Relaxed point defects in Zn2TaGaN4 (Pbca)

Each is one defect in a periodic cell, named by the atoms that it adds and removes. Nearby atoms may have rearranged, and its site needn't be the most stable one. Unless it was free, the lattice is the bulk crystal's, which may come from another functional.

One N vacancy (Ga16N63Ta16Zn32, charge +3), loosely relaxed in r2SCAN:
127
Lattice="0 0 -10.614 0 -11.3719 0 -13.1578 0 0" pbc="T T T"
Zn -1.983 -10.586 -9.748
Ta -4.971 -10.422 -9.653
Zn -6.533 -7.624 -9.661
Ga -3.277 -7.59 -9.658
Ta -1.67 -4.717 -9.663
Zn -0.032 -1.971 -9.666
Ga -3.347 -1.917 -9.662
N -9.993 -9.468 -9.577
N -11.391 -6.728 -9.603
Zn -4.895 -4.768 -9.61
N -9.83 -3.737 -9.607
N -8.308 -1.012 -9.617
N -8.298 -6.622 -9.503
N -6.655 -3.869 -9.483
N -11.388 -0.834 -9.473
N -6.553 -9.538 -9.089
N -1.749 -6.589 -9.056
N -0.063 -3.863 -9.08
N -4.861 -0.911 -9.076
Ta -11.557 -10.414 -8.956
N -3.349 -9.42 -8.961
N -4.844 -6.688 -8.956
N -3.24 -3.718 -8.96
N -1.686 -0.981 -8.982
Zn -8.269 -10.499 -8.935
Ga -9.794 -7.607 -8.882
Zn -13.089 -7.232 -8.852
Ta -8.235 -4.752 -8.911
Zn -11.446 -4.737 -8.943
Zn -6.613 -1.963 -8.919
Ga -9.863 -1.921 -8.908
N -11.403 -10.381 -7.078
Ga -3.269 -9.46 -6.985
Zn -6.542 -9.418 -6.986
Ta -4.92 -6.625 -7.004
N -8.313 -4.676 -6.966
Ga -3.323 -3.776 -6.985
Zn -0.035 -3.749 -6.98
N -9.831 -1.946 -6.952
Zn -4.892 -0.924 -6.957
Ta -1.646 -0.944 -7.008
N -9.9 -7.637 -6.932
N -13.077 -7.55 -6.871
Zn -1.718 -6.609 -6.914
N -8.299 -10.459 -6.85
N -11.436 -4.792 -6.843
N -6.65 -1.824 -6.836
N -1.701 -10.45 -6.428
N -6.501 -7.511 -6.429
N -4.859 -4.764 -6.419
N -0.063 -1.822 -6.438
N -4.846 -10.374 -6.31
Ga -9.806 -9.462 -6.264
Zn -13.146 -9.424 -6.251
N -3.335 -7.642 -6.302
Zn -8.237 -6.581 -6.292
N -1.72 -4.684 -6.303
Ga -9.895 -3.781 -6.262
Zn -6.614 -3.737 -6.26
N -3.223 -1.938 -6.315
Zn -11.458 -0.937 -6.308
Ta -11.475 -6.639 -6.242
Ta -8.232 -0.952 -6.249
Ta -4.918 -10.435 -4.358
Ta -1.653 -4.735 -4.351
Zn -1.697 -10.474 -4.309
N -9.916 -9.446 -4.302
Zn -6.53 -7.644 -4.341
Ga -3.263 -7.6 -4.334
N -11.413 -6.698 -4.304
Zn -4.889 -4.775 -4.303
N -9.824 -3.747 -4.298
Zn -0.02 -1.963 -4.35
Ga -3.322 -1.914 -4.342
N -8.302 -1.015 -4.303
N -13.073 -9.555 -4.16
N -8.286 -6.616 -4.187
N -6.648 -3.872 -4.177
N -11.432 -0.908 -4.195
N -6.499 -9.559 -3.771
N -1.714 -6.605 -3.771
N -0.062 -3.863 -3.766
N -4.854 -0.921 -3.769
N -3.315 -9.438 -3.652
Zn -13.127 -7.585 -3.679
N -3.238 -3.737 -3.661
Zn -8.246 -10.476 -3.645
Ta -11.479 -10.44 -3.586
Ga -9.811 -7.608 -3.616
N -4.841 -6.695 -3.647
Zn -11.46 -4.765 -3.645
Ta -8.231 -4.75 -3.598
Zn -6.604 -1.962 -3.621
Ga -9.886 -1.922 -3.621
N -1.708 -1.015 -3.635
Zn -6.54 -9.414 -1.687
Ga -3.286 -9.432 -1.696
Ta -4.924 -6.614 -1.701
Zn -1.71 -6.567 -1.67
Ga -3.334 -3.769 -1.697
Zn -0.031 -3.758 -1.686
Ta -1.636 -0.96 -1.702
Zn -4.892 -0.904 -1.668
N -11.463 -10.368 -1.599
N -9.916 -7.65 -1.642
N -8.31 -4.683 -1.648
N -9.829 -1.95 -1.647
N -8.3 -10.451 -1.528
N -13.107 -7.491 -1.527
N -11.434 -4.794 -1.52
N -6.644 -1.817 -1.524
Zn -0.051 -9.407 -1.392
N -1.688 -10.421 -1.081
N -6.503 -7.507 -1.126
N -4.863 -4.753 -1.108
N -0.055 -1.835 -1.1
N -4.836 -10.362 -0.981
Ga -9.826 -9.472 -0.965
N -3.327 -7.618 -1.005
Ta -11.491 -6.646 -0.958
Zn -8.255 -6.6 -1.007
N -1.734 -4.66 -0.988
Ga -9.891 -3.782 -0.965
Zn -6.618 -3.732 -0.957
N -3.222 -1.928 -1.012
Zn -11.454 -0.943 -1.036
Ta -8.232 -0.95 -0.953

One N vacancy (Ga16N63Ta16Zn32, charge +1), loosely relaxed in r2SCAN:
127
Lattice="0 0 -10.614 0 -11.3719 0 -13.1578 0 0" pbc="T T T"
Ta -4.899 -10.422 -9.659
Zn -6.534 -7.636 -9.657
Ga -3.254 -7.589 -9.656
Ta -1.649 -4.744 -9.66
Ga -3.303 -1.888 -9.654
Zn -0.047 -1.944 -9.656
Zn -1.552 -10.358 -9.608
N -9.97 -9.451 -9.59
N -11.457 -6.749 -9.6
Zn -4.883 -4.756 -9.614
N -9.845 -3.747 -9.601
N -8.316 -1.012 -9.615
N -8.306 -6.619 -9.497
N -6.658 -3.868 -9.485
N -11.423 -0.861 -9.494
N -6.502 -9.555 -9.088
N -1.688 -6.626 -9.096
N -0.065 -3.85 -9.09
N -4.854 -0.914 -9.082
N -3.283 -9.427 -8.978
Zn 0.001 -7.76 -8.981
N -4.84 -6.684 -8.961
N -3.225 -3.723 -8.969
N -1.7 -0.937 -8.975
Zn -8.259 -10.476 -8.944
Ta -11.547 -10.415 -8.947
Ga -9.837 -7.599 -8.902
Zn -11.485 -4.802 -8.95
Ta -8.245 -4.748 -8.912
Zn -6.609 -1.953 -8.929
Ga -9.894 -1.917 -8.917
N -11.414 -10.377 -7.052
Ga -3.256 -9.451 -7.004
Zn -6.534 -9.415 -6.993
Ta -4.915 -6.62 -7.01
Zn -1.671 -6.607 -6.979
N -8.318 -4.672 -6.965
Ga -3.32 -3.773 -6.997
Zn -0.041 -3.734 -6.991
N -9.834 -1.942 -6.955
Zn -4.89 -0.909 -6.968
Ta -1.658 -0.935 -7.017
N -9.912 -7.635 -6.942
N -13.075 -7.548 -6.892
N -8.299 -10.449 -6.847
N -11.449 -4.777 -6.845
N -6.654 -1.815 -6.839
N -1.725 -10.455 -6.413
N -6.504 -7.502 -6.435
N -4.864 -4.757 -6.424
N -0.07 -1.814 -6.436
N -4.841 -10.36 -6.308
Ga -9.829 -9.459 -6.267
Zn -13.146 -9.436 -6.295
N -3.325 -7.625 -6.316
Ta -11.509 -6.64 -6.267
Zn -8.26 -6.589 -6.305
N -1.726 -4.686 -6.311
Ga -9.912 -3.779 -6.269
Zn -6.62 -3.73 -6.265
N -3.239 -1.94 -6.32
Zn -11.469 -0.922 -6.305
Ta -8.239 -0.943 -6.256
Ta -4.915 -10.426 -4.357
Ta -1.656 -4.741 -4.361
Zn -0.041 -1.953 -4.35
Zn -1.691 -10.461 -4.305
N -9.925 -9.439 -4.298
Zn -6.536 -7.638 -4.349
Ga -3.252 -7.595 -4.345
N -11.437 -6.702 -4.319
Zn -4.891 -4.767 -4.305
N -9.834 -3.743 -4.299
Ga -3.32 -1.909 -4.345
N -8.314 -1.006 -4.308
N -13.069 -9.559 -4.219
N -8.298 -6.61 -4.19
N -6.656 -3.866 -4.18
N -11.444 -0.905 -4.19
N -6.504 -9.552 -3.774
N -1.707 -6.605 -3.771
N -0.071 -3.861 -3.772
N -4.862 -0.919 -3.775
N -3.323 -9.428 -3.651
N -4.843 -6.691 -3.655
N -3.24 -3.738 -3.661
Zn -8.261 -10.46 -3.645
Ta -11.505 -10.427 -3.578
Zn -13.124 -7.641 -3.629
Ga -9.839 -7.597 -3.62
Zn -11.474 -4.782 -3.645
Ta -8.243 -4.745 -3.601
Zn -6.616 -1.952 -3.622
Ga -9.904 -1.913 -3.619
N -1.725 -1.003 -3.639
Zn -6.532 -9.417 -1.684
Ga -3.253 -9.448 -1.681
Ta -4.923 -6.619 -1.707
Zn -1.699 -6.58 -1.668
N -8.318 -4.677 -1.651
Ga -3.324 -3.766 -1.69
Zn -0.042 -3.742 -1.684
Zn -4.889 -0.908 -1.665
Ta -1.647 -0.936 -1.694
N -11.47 -10.353 -1.605
N -9.924 -7.639 -1.643
N -9.832 -1.946 -1.645
N -8.301 -10.447 -1.528
N -13.102 -7.515 -1.528
N -11.448 -4.784 -1.525
N -6.652 -1.815 -1.528
N -1.7 -10.439 -1.083
N -6.509 -7.503 -1.126
N -4.865 -4.755 -1.116
N -0.07 -1.827 -1.105
N -4.836 -10.364 -0.992
Ga -9.839 -9.464 -0.964
Zn -13.153 -9.4 -0.96
N -3.334 -7.619 -1.011
Zn -8.27 -6.6 -1.005
N -1.733 -4.669 -0.989
Ga -9.909 -3.78 -0.96
Zn -6.622 -3.731 -0.958
N -3.233 -1.931 -1.009
Zn -11.469 -0.925 -1.018
Ta -11.51 -6.641 -0.939
Ta -8.239 -0.944 -0.949

One N vacancy (Ga16N63Ta16Zn32, charge -1), loosely relaxed in r2SCAN:
127
Lattice="0 0 -10.614 0 -11.3719 0 -13.1578 0 0" pbc="T T T"
Ta -4.883 -10.432 -9.652
Zn -6.531 -7.653 -9.654
N -11.389 -6.624 -9.664
Ta -1.649 -4.753 -9.667
Ga -3.362 -1.944 -9.65
N -9.989 -9.432 -9.6
Ga -3.218 -7.625 -9.649
Zn -4.9 -4.806 -9.615
N -9.818 -3.716 -9.612
Zn -0.061 -1.905 -9.617
N -8.312 -0.995 -9.611
N -8.284 -6.613 -9.499
N -6.653 -3.872 -9.487
N -11.423 -0.88 -9.513
Zn -1.345 -10.419 -9.403
N -6.497 -9.571 -9.09
Zn -13.072 -7.827 -9.134
N -1.656 -6.635 -9.128
N -0.077 -3.842 -9.091
N -4.886 -0.929 -9.078
Zn -8.33 -10.422 -8.969
N -3.259 -9.461 -8.969
Ga -9.858 -7.616 -8.966
N -4.824 -6.723 -8.955
Zn -11.475 -4.747 -8.972
N -3.261 -3.784 -8.971
Ta -11.732 -10.448 -8.887
Ta -8.247 -4.749 -8.918
Zn -6.635 -1.95 -8.927
Ga -9.902 -1.885 -8.921
N -1.804 -1.081 -8.94
N -11.42 -10.388 -6.994
Ga -3.265 -9.469 -7.003
Zn -6.549 -9.43 -7.006
N -13.053 -7.576 -6.955
N -9.905 -7.632 -6.974
Ta -4.908 -6.638 -7.009
Zn -1.638 -6.632 -7.036
N -8.314 -4.681 -6.967
Ga -3.322 -3.788 -7.002
Zn -0.047 -3.742 -6.997
N -9.835 -1.943 -6.951
Ta -1.662 -0.955 -7.02
Zn -4.888 -0.92 -6.963
N -11.446 -4.771 -6.862
N -8.306 -10.448 -6.845
N -6.659 -1.821 -6.831
N -1.785 -10.485 -6.36
N -6.5 -7.515 -6.434
N -4.87 -4.772 -6.423
N -0.08 -1.841 -6.41
N -4.863 -10.365 -6.298
Ga -9.85 -9.461 -6.285
Zn -0.019 -9.47 -6.339
N -3.314 -7.632 -6.321
Ta -11.508 -6.651 -6.313
Zn -8.264 -6.606 -6.319
N -1.731 -4.713 -6.324
Ga -9.91 -3.779 -6.279
Zn -6.622 -3.735 -6.269
N -3.243 -1.96 -6.3
Zn -11.487 -0.927 -6.297
Ta -8.247 -0.936 -6.259
Zn -6.536 -7.641 -4.35
N -11.431 -6.699 -4.36
Ta -1.664 -4.748 -4.373
Zn -1.69 -10.467 -4.29
Ta -4.91 -10.423 -4.347
N -9.925 -9.429 -4.309
Ga -3.243 -7.606 -4.346
Zn -4.891 -4.771 -4.306
N -9.825 -3.733 -4.308
Ga -3.309 -1.904 -4.329
Zn -0.056 -1.94 -4.327
N -8.318 -0.994 -4.31
N -13.08 -9.547 -4.238
N -8.291 -6.602 -4.198
N -6.654 -3.86 -4.181
N -11.452 -0.907 -4.179
N -6.502 -9.553 -3.77
N -1.709 -6.606 -3.782
N -0.084 -3.863 -3.785
N -4.864 -0.917 -3.772
N -4.839 -6.696 -3.658
Zn -11.481 -4.777 -3.687
N -3.245 -3.742 -3.663
Ta -11.518 -10.411 -3.588
Zn -8.277 -10.443 -3.637
N -3.324 -9.427 -3.627
Zn -13.11 -7.646 -3.628
Ga -9.841 -7.594 -3.636
Ta -8.242 -4.739 -3.606
Ga -9.909 -1.9 -3.617
Zn -6.624 -1.942 -3.623
N -1.733 -0.998 -3.594
Zn -6.529 -9.424 -1.678
N -9.909 -7.615 -1.671
Ta -4.911 -6.631 -1.706
Zn -1.688 -6.58 -1.67
N -8.31 -4.666 -1.657
Ga -3.324 -3.764 -1.691
Zn -0.045 -3.721 -1.691
Zn -4.889 -0.903 -1.662
N -11.479 -10.32 -1.636
Ga -3.199 -9.465 -1.644
N -13.077 -7.451 -1.568
N -11.431 -4.72 -1.582
N -9.829 -1.914 -1.648
Ta -1.647 -0.908 -1.64
N -8.311 -10.428 -1.53
N -6.657 -1.807 -1.531
N -6.501 -7.504 -1.128
N -4.867 -4.764 -1.121
N -0.074 -1.823 -1.088
N -4.824 -10.361 -0.987
N -1.645 -10.424 -1.021
N -3.324 -7.622 -1.006
Ta -11.482 -6.581 -0.986
Zn -8.268 -6.597 -1.002
N -1.734 -4.664 -0.999
Ga -9.901 -3.747 -0.968
Zn -6.617 -3.723 -0.96
N -3.256 -1.938 -1.003
Zn -11.483 -0.876 -0.998
Ga -9.87 -9.441 -0.924
Ta -8.242 -0.92 -0.943
Zn -13.073 -9.288 -0.72

One N vacancy (Ga16N63Ta16Zn32, atomic moments summing to 0.6 μB), relaxed in r2SCAN:
127
Lattice="0 0 -10.614 0 -11.3719 0 -13.1578 0 0" pbc="T T T"
Ta -4.886 -10.429 -9.656
Zn -6.529 -7.646 -9.654
Ga -3.227 -7.606 -9.651
Ta -1.643 -4.749 -9.662
Ga -3.321 -1.91 -9.652
N -9.984 -9.445 -9.594
N -11.415 -6.679 -9.63
Zn -4.886 -4.783 -9.612
N -9.826 -3.732 -9.604
Zn -0.044 -1.926 -9.643
N -8.31 -0.999 -9.611
Zn -1.434 -10.372 -9.525
N -8.293 -6.619 -9.496
N -6.65 -3.873 -9.484
N -11.419 -0.878 -9.511
N -6.493 -9.565 -9.087
Zn -13.099 -7.797 -9.059
N -1.66 -6.632 -9.11
N -0.068 -3.845 -9.09
N -4.864 -0.923 -9.08
Zn -8.297 -10.439 -8.958
N -3.263 -9.445 -8.976
N -4.825 -6.706 -8.957
Zn -11.475 -4.772 -8.954
N -3.237 -3.749 -8.97
N -1.74 -0.997 -8.959
Ta -11.648 -10.433 -8.906
Ga -9.846 -7.616 -8.934
Ta -8.242 -4.751 -8.913
Zn -6.62 -1.952 -8.929
Ga -9.895 -1.899 -8.919
N -11.423 -10.385 -7.01
Ga -3.256 -9.463 -7.006
Zn -6.538 -9.425 -6.998
N -9.907 -7.636 -6.957
Ta -4.908 -6.633 -7.008
Zn -1.647 -6.623 -7.006
N -8.314 -4.68 -6.965
Ga -3.32 -3.785 -7
Zn -0.041 -3.74 -6.992
N -9.831 -1.945 -6.951
Ta -1.662 -0.951 -7.017
Zn -4.89 -0.916 -6.966
N -13.057 -7.56 -6.918
N -8.302 -10.449 -6.845
N -11.445 -4.773 -6.848
N -6.655 -1.821 -6.836
N -1.743 -10.47 -6.399
N -6.498 -7.511 -6.434
N -4.866 -4.768 -6.423
N -0.075 -1.829 -6.425
N -4.846 -10.365 -6.303
Ga -9.84 -9.462 -6.275
Zn -13.155 -9.447 -6.306
N -3.314 -7.632 -6.318
Ta -11.503 -6.645 -6.286
Zn -8.26 -6.603 -6.313
N -1.727 -4.702 -6.317
Ga -9.907 -3.78 -6.271
Zn -6.619 -3.735 -6.266
N -3.243 -1.953 -6.311
Zn -11.475 -0.928 -6.3
Ta -8.241 -0.94 -6.257
Ta -4.912 -10.428 -4.352
Ta -1.658 -4.747 -4.366
Zn -1.689 -10.466 -4.302
N -9.926 -9.435 -4.301
Zn -6.535 -7.641 -4.349
Ga -3.245 -7.603 -4.345
N -11.432 -6.7 -4.335
Zn -4.889 -4.773 -4.304
N -9.827 -3.74 -4.3
Zn -0.047 -1.95 -4.34
Ga -3.316 -1.91 -4.338
N -8.315 -1.002 -4.309
N -13.076 -9.553 -4.223
N -8.293 -6.608 -4.194
N -6.653 -3.866 -4.18
N -11.449 -0.908 -4.182
N -6.503 -9.555 -3.772
N -1.706 -6.608 -3.774
N -0.076 -3.865 -3.778
N -4.863 -0.921 -3.773
N -4.839 -6.697 -3.655
Zn -11.474 -4.779 -3.661
N -3.241 -3.742 -3.661
Zn -8.27 -10.453 -3.641
Ta -11.512 -10.42 -3.582
N -3.322 -9.43 -3.64
Zn -13.113 -7.644 -3.625
Ga -9.838 -7.597 -3.625
Ta -8.24 -4.745 -3.602
Ga -9.905 -1.908 -3.616
Zn -6.62 -1.95 -3.622
N -1.729 -1.002 -3.624
Ga -3.225 -9.456 -1.663
Zn -6.531 -9.423 -1.68
N -9.915 -7.627 -1.655
Ta -4.915 -6.626 -1.705
Zn -1.692 -6.58 -1.667
N -8.312 -4.674 -1.653
Ga -3.321 -3.766 -1.689
Zn -0.04 -3.73 -1.686
Zn -4.888 -0.908 -1.662
Ta -1.644 -0.92 -1.675
N -11.475 -10.333 -1.62
N -9.828 -1.931 -1.645
N -8.308 -10.438 -1.529
N -13.087 -7.481 -1.541
N -11.438 -4.751 -1.549
N -6.653 -1.813 -1.529
N -1.666 -10.427 -1.059
N -6.502 -7.506 -1.126
N -4.862 -4.761 -1.116
N -0.07 -1.822 -1.104
N -4.828 -10.364 -0.99
N -3.326 -7.621 -1.007
Ta -11.491 -6.609 -0.958
Zn -8.266 -6.602 -1.002
N -1.73 -4.666 -0.993
Ga -9.901 -3.764 -0.961
Zn -6.617 -3.729 -0.956
N -3.239 -1.933 -1.008
Zn -11.471 -0.897 -1.005
Ga -9.855 -9.453 -0.936
Ta -8.239 -0.932 -0.944
Zn -13.111 -9.343 -0.845

One N vacancy (Ga16N63Ta16Zn32, charge +2, atomic moments summing to 0.5 μB), loosely relaxed in r2SCAN:
127
Lattice="0 0 -10.614 0 -11.3719 0 -13.1578 0 0" pbc="T T T"
Zn -1.792 -10.506 -9.691
Ta -4.934 -10.425 -9.655
Zn -6.532 -7.636 -9.66
Ga -3.265 -7.592 -9.654
Ta -1.664 -4.728 -9.66
Zn -0.039 -1.96 -9.659
Ga -3.332 -1.909 -9.657
N -9.982 -9.451 -9.59
N -11.407 -6.715 -9.602
Zn -4.892 -4.77 -9.611
N -9.83 -3.74 -9.606
N -8.314 -1.012 -9.618
N -8.296 -6.62 -9.501
N -6.654 -3.869 -9.485
N -11.416 -0.864 -9.484
N -6.527 -9.552 -9.089
N -1.726 -6.603 -9.065
N -0.067 -3.86 -9.083
N -4.862 -0.915 -9.08
N -3.311 -9.425 -8.967
N -4.842 -6.692 -8.958
N -3.24 -3.724 -8.963
N -1.705 -0.981 -8.973
Zn -8.269 -10.487 -8.941
Ta -11.539 -10.427 -8.936
Ga -9.808 -7.604 -8.896
Zn -13.092 -7.392 -8.868
Ta -8.237 -4.75 -8.911
Zn -11.457 -4.749 -8.945
Zn -6.617 -1.958 -8.925
Ga -9.879 -1.919 -8.914
N -11.413 -10.381 -7.045
Ga -3.263 -9.46 -6.991
Zn -6.539 -9.42 -6.991
Ta -4.92 -6.626 -7.007
N -8.314 -4.675 -6.966
Ga -3.327 -3.775 -6.99
Zn -0.041 -3.743 -6.984
N -9.831 -1.945 -6.955
Zn -4.894 -0.919 -6.964
Ta -1.656 -0.945 -7.009
N -8.299 -10.454 -6.85
N -9.907 -7.634 -6.94
Zn -1.71 -6.605 -6.926
N -13.084 -7.537 -6.849
N -11.441 -4.781 -6.841
N -6.654 -1.822 -6.839
N -1.714 -10.455 -6.42
N -6.505 -7.51 -6.433
N -4.864 -4.764 -6.42
N -0.07 -1.821 -6.436
N -4.845 -10.37 -6.309
Ga -9.816 -9.459 -6.268
Zn -13.146 -9.436 -6.282
N -3.336 -7.638 -6.304
Zn -8.248 -6.586 -6.3
N -1.728 -4.68 -6.304
Ga -9.899 -3.778 -6.265
Zn -6.618 -3.734 -6.262
N -3.236 -1.941 -6.315
Zn -11.464 -0.936 -6.308
Ta -8.236 -0.946 -6.253
Ta -11.486 -6.634 -6.246
Ta -4.916 -10.431 -4.357
Ta -1.657 -4.736 -4.353
Zn -1.693 -10.467 -4.311
N -9.914 -9.438 -4.304
Zn -6.532 -7.642 -4.346
Ga -3.26 -7.599 -4.336
N -11.416 -6.692 -4.305
Zn -4.891 -4.774 -4.304
N -9.826 -3.744 -4.299
Zn -0.031 -1.958 -4.35
Ga -3.325 -1.912 -4.343
N -8.308 -1.009 -4.306
N -13.072 -9.551 -4.179
N -8.288 -6.612 -4.19
N -6.651 -3.868 -4.179
N -11.438 -0.912 -4.195
N -6.5 -9.555 -3.772
N -1.714 -6.604 -3.771
N -0.068 -3.862 -3.768
N -4.86 -0.92 -3.771
Zn -13.125 -7.598 -3.667
N -3.242 -3.737 -3.659
Zn -8.252 -10.467 -3.645
Ta -11.485 -10.436 -3.598
N -3.318 -9.435 -3.649
Ga -9.818 -7.602 -3.617
N -4.843 -6.694 -3.649
Zn -11.465 -4.764 -3.644
Ta -8.235 -4.747 -3.6
Zn -6.613 -1.957 -3.621
Ga -9.893 -1.917 -3.621
N -1.719 -1.01 -3.637
Zn -6.535 -9.418 -1.685
Ga -3.273 -9.44 -1.687
Ta -4.922 -6.619 -1.702
Zn -1.703 -6.573 -1.668
N -8.312 -4.681 -1.65
Ga -3.333 -3.77 -1.693
Zn -0.038 -3.753 -1.684
Ta -1.644 -0.95 -1.7
Zn -4.893 -0.907 -1.666
N -11.449 -10.372 -1.622
N -9.918 -7.643 -1.644
N -9.83 -1.948 -1.647
N -8.299 -10.448 -1.53
N -13.101 -7.497 -1.526
N -11.44 -4.786 -1.524
N -6.648 -1.818 -1.527
Zn -0.021 -9.417 -1.294
N -1.687 -10.424 -1.082
N -6.504 -7.508 -1.126
N -4.866 -4.757 -1.11
N -0.069 -1.833 -1.105
N -4.834 -10.366 -0.985
Ga -9.831 -9.466 -0.964
N -3.327 -7.62 -1.005
Ta -11.495 -6.641 -0.951
Zn -8.259 -6.6 -1.006
N -1.736 -4.665 -0.988
Ga -9.897 -3.78 -0.964
Zn -6.62 -3.732 -0.957
N -3.229 -1.931 -1.011
Zn -11.463 -0.939 -1.022
Ta -8.236 -0.946 -0.952
